Relaxed structures: P-3m1 MgBr2(0001) on P-3m1 Hf2N2S(01-11)

8 cells of MgBr2(0001) on 4 of Hf2N2S(01-11), with [11-20] along [1-213]; the film is strained by +4.6% and −4.3% in the plane and +0.5% along its normal. The learned potential PET-MAD placed the film on the substrate, for up to three pairs of terminations. DFT then relaxed up to 6 Å on each side of the interface, with the rest of the substrate held and the rest of the film rigid, and the same atoms of each slab alone.

The interface (48 Br, 64 Hf, 24 Mg, 64 N and 32 S atoms), relaxed in r2SCAN+rVV10:
232
Lattice="-1.7854 7.1024 0 -14.2833 0 0 0 0 53.76" pbc="T T F"
N -14.289 5.532 7.264
N -10.718 5.532 7.264
N -7.147 5.532 7.264
N -3.577 5.532 7.264
S -14.279 2.263 7.892
S -10.708 2.263 7.892
S -7.137 2.263 7.892
S -3.566 2.263 7.892
Hf -12.503 4.668 7.938
Hf -8.932 4.668 7.938
Hf -5.361 4.668 7.938
Hf -1.791 4.668 7.938
Hf -12.505 0.225 8.282
Hf -8.934 0.225 8.282
Hf -5.363 0.225 8.282
Hf -1.793 0.225 8.282
N -12.504 6.498 9.014
N -8.933 6.498 9.014
N -5.362 6.498 9.014
N -1.791 6.498 9.014
N -12.497 3.997 9.956
N -8.926 3.997 9.956
N -5.355 3.997 9.956
N -1.784 3.997 9.956
Hf -14.283 3.123 10.682
Hf -10.712 3.123 10.682
Hf -7.141 3.123 10.682
Hf -3.571 3.123 10.682
S -12.499 0.996 10.871
S -8.929 0.996 10.871
S -5.358 0.996 10.871
S -1.787 0.996 10.871
Hf -12.497 5.913 10.997
Hf -8.926 5.913 10.997
Hf -5.356 5.913 10.997
Hf -1.785 5.913 10.997
N -14.283 5.053 11.674
N -10.712 5.053 11.674
N -7.141 5.053 11.674
N -3.57 5.053 11.674
N -14.283 2.631 12.778
N -10.712 2.631 12.778
N -7.142 2.631 12.778
N -3.571 2.631 12.778
Hf -12.498 1.782 13.512
Hf -8.927 1.782 13.512
Hf -5.356 1.782 13.512
Hf -1.785 1.782 13.512
S -12.498 6.732 13.617
S -8.927 6.732 13.617
S -5.356 6.732 13.617
S -1.785 6.732 13.617
Hf -14.283 4.58 13.721
Hf -10.712 4.58 13.721
Hf -7.142 4.58 13.721
Hf -3.571 4.58 13.721
N -12.498 3.731 14.455
N -8.927 3.731 14.455
N -5.356 3.731 14.455
N -1.785 3.731 14.455
N -12.498 1.285 15.562
N -8.927 1.285 15.562
N -5.356 1.285 15.562
N -1.785 1.285 15.562
Hf -14.283 0.436 16.296
Hf -10.712 0.436 16.296
Hf -7.142 0.436 16.296
Hf -3.571 0.436 16.296
S -14.283 5.386 16.4
S -10.712 5.386 16.4
S -7.142 5.386 16.4
S -3.571 5.386 16.4
Hf -12.498 3.234 16.505
Hf -8.927 3.234 16.505
Hf -5.356 3.234 16.505
Hf -1.785 3.234 16.505
N -14.283 2.384 17.239
N -10.712 2.384 17.239
N -7.142 2.384 17.239
N -3.571 2.384 17.239
N -12.498 7.041 18.346
N -8.927 7.041 18.346
N -5.356 7.041 18.346
N -1.785 7.041 18.346
Hf -14.283 6.191 19.08
Hf -10.712 6.191 19.08
Hf -7.142 6.191 19.08
Hf -3.571 6.191 19.08
S -12.498 4.039 19.184
S -8.927 4.039 19.184
S -5.356 4.039 19.184
S -1.785 4.039 19.184
Hf -14.283 1.887 19.288
Hf -10.712 1.887 19.288
Hf -7.142 1.887 19.288
Hf -3.571 1.887 19.288
N -12.498 1.038 20.023
N -8.927 1.038 20.023
N -5.356 1.038 20.023
N -1.785 1.038 20.023
N -14.283 5.694 21.13
N -10.712 5.694 21.13
N -7.142 5.694 21.13
N -3.571 5.694 21.13
Hf -12.498 4.845 21.864
Hf -8.927 4.845 21.864
Hf -5.356 4.845 21.864
Hf -1.785 4.845 21.864
S -14.283 2.693 21.968
S -10.712 2.693 21.968
S -7.142 2.693 21.968
S -3.571 2.693 21.968
Hf -12.498 0.541 22.072
Hf -8.927 0.541 22.072
Hf -5.356 0.541 22.072
Hf -1.785 0.541 22.072
N -12.498 6.794 22.807
N -8.927 6.794 22.807
N -5.356 6.794 22.807
N -1.785 6.794 22.807
N -12.497 4.367 23.908
N -8.924 4.366 23.91
N -5.357 4.364 23.911
N -1.788 4.365 23.909
Hf -14.282 3.513 24.587
Hf -10.709 3.515 24.592
Hf -7.141 3.512 24.6
Hf -3.572 3.51 24.595
S -12.496 1.328 24.712
S -8.927 1.328 24.715
S -5.356 1.325 24.716
S -1.785 1.326 24.713
Hf -12.497 6.3 24.893
Hf -8.925 6.298 24.898
Hf -5.359 6.295 24.9
Hf -1.789 6.297 24.894
N -14.285 5.443 25.624
N -10.714 5.444 25.627
N -7.142 5.436 25.637
N -3.571 5.435 25.634
N -14.273 2.929 26.568
N -10.702 2.935 26.574
N -7.136 2.926 26.585
N -3.566 2.921 26.579
Hf -12.485 2.104 27.296
Hf -8.924 2.105 27.309
Hf -5.354 2.095 27.314
Hf -1.773 2.094 27.299
Hf -3.562 4.744 27.648
Hf -14.273 4.754 27.633
Hf -10.702 4.769 27.647
S -14.295 0.079 27.718
S -10.726 0.081 27.726
S -7.156 0.06 27.714
S -3.582 0.059 27.709
Hf -7.132 4.759 27.661
N -12.485 3.909 28.296
N -8.921 3.907 28.307
N -5.343 3.893 28.31
N -1.765 3.896 28.299
Br -6.25 1.592 31.042
Br -7.161 5.155 31.034
Br -10.971 5.941 31.025
Br -2.441 0.704 31.137
Br -10.112 2.371 31.079
Br -14.751 6.827 31.142
Br -13.905 3.266 31.194
Br -3.377 4.258 31.171
Mg -8.491 0.934 32.529
Mg -9.392 4.484 32.51
Mg -4.696 0.109 32.565
Mg -12.291 1.798 32.645
Mg -5.596 3.655 32.561
Mg -13.19 5.35 32.629
Mg -1.802 2.74 32.679
Mg -2.696 6.296 32.672
Br -7.822 3.028 34.022
Br -8.719 6.567 34.025
Br -10.678 0.32 34.093
Br -4.06 2.158 34.106
Br -11.573 3.893 34.089
Br -4.968 5.714 34.108
Br -14.506 1.234 34.175
Br -15.409 4.802 34.171
Br -2.364 0.648 37.352
Br -6.158 1.536 37.352
Br -9.952 2.424 37.352
Br -13.746 3.312 37.352
Br -3.256 4.199 37.352
Br -7.05 5.087 37.352
Br -10.844 5.975 37.352
Br -14.638 6.863 37.352
Mg -4.595 0.054 38.852
Mg -8.389 0.942 38.852
Mg -12.183 1.83 38.852
Mg -1.693 2.718 38.852
Mg -5.487 3.605 38.852
Mg -9.281 4.493 38.852
Mg -13.075 5.381 38.852
Mg -2.586 6.269 38.852
Br -10.62 0.348 40.35
Br -14.414 1.236 40.35
Br -3.925 2.123 40.35
Br -7.719 3.011 40.35
Br -11.513 3.899 40.35
Br -15.307 4.787 40.35
Br -4.818 5.675 40.35
Br -8.612 6.562 40.35
Br -2.24 0.662 43.59
Br -6.034 1.55 43.59
Br -9.828 2.438 43.59
Br -13.622 3.325 43.59
Br -3.133 4.213 43.59
Br -6.927 5.101 43.59
Br -10.721 5.989 43.59
Br -14.515 6.877 43.59
Mg -4.46 0.067 45.087
Mg -8.254 0.955 45.087
Mg -12.048 1.843 45.087
Mg -1.559 2.731 45.087
Mg -5.353 3.618 45.087
Mg -9.147 4.506 45.087
Mg -12.941 5.394 45.087
Mg -2.452 6.282 45.087
Br -10.483 0.362 46.592
Br -14.277 1.25 46.592
Br -3.788 2.138 46.592
Br -7.582 3.026 46.592
Br -11.376 3.913 46.592
Br -15.17 4.801 46.592
Br -4.68 5.689 46.592
Br -8.474 6.577 46.592

The strained slab of P-3m1 MgBr2(0001) alone (48 Br and 24 Mg atoms), relaxed in r2SCAN+rVV10:
72
Lattice="-1.7854 7.1024 0 -14.2833 0 0 0 0 28.8" pbc="T T F"
Br -2.476 0.634 6.658
Br -6.271 1.524 6.657
Br -10.065 2.412 6.657
Br -13.859 3.297 6.656
Br -3.37 4.184 6.657
Br -7.165 5.075 6.656
Br -10.959 5.965 6.657
Br -14.753 6.85 6.656
Mg -4.705 0.042 8.161
Mg -8.499 0.932 8.161
Mg -12.292 1.817 8.162
Mg -1.803 2.705 8.162
Mg -5.6 3.596 8.162
Mg -9.394 4.483 8.162
Mg -13.186 5.369 8.161
Mg -2.695 6.255 8.162
Br -10.718 0.335 9.659
Br -14.512 1.222 9.657
Br -4.026 2.112 9.657
Br -7.819 3.001 9.658
Br -11.612 3.887 9.659
Br -15.405 4.773 9.66
Br -4.917 5.663 9.658
Br -8.711 6.551 9.658
Br -2.343 0.654 12.904
Br -6.137 1.542 12.904
Br -9.931 2.43 12.904
Br -13.725 3.317 12.904
Br -3.236 4.205 12.904
Br -7.03 5.093 12.904
Br -10.824 5.981 12.904
Br -14.618 6.869 12.904
Mg -4.574 0.06 14.404
Mg -8.368 0.948 14.404
Mg -12.162 1.836 14.404
Mg -1.673 2.723 14.404
Mg -5.467 3.611 14.404
Mg -9.261 4.499 14.404
Mg -13.055 5.387 14.404
Mg -2.566 6.275 14.404
Br -10.6 0.353 15.902
Br -14.394 1.241 15.902
Br -3.904 2.129 15.902
Br -7.698 3.017 15.902
Br -11.492 3.905 15.902
Br -15.286 4.793 15.902
Br -4.797 5.68 15.902
Br -8.591 6.568 15.902
Br -2.22 0.668 19.142
Br -6.014 1.556 19.142
Br -9.808 2.444 19.142
Br -13.602 3.331 19.142
Br -3.112 4.219 19.142
Br -6.906 5.107 19.142
Br -10.7 5.995 19.142
Br -14.494 6.883 19.142
Mg -4.44 0.073 20.639
Mg -8.234 0.961 20.639
Mg -12.028 1.849 20.639
Mg -1.539 2.736 20.639
Mg -5.333 3.624 20.639
Mg -9.127 4.512 20.639
Mg -12.921 5.4 20.639
Mg -2.431 6.288 20.639
Br -10.462 0.368 22.144
Br -14.256 1.256 22.144
Br -3.767 2.144 22.144
Br -7.561 3.031 22.144
Br -11.355 3.919 22.144
Br -15.149 4.807 22.144
Br -4.66 5.695 22.144
Br -8.454 6.583 22.144
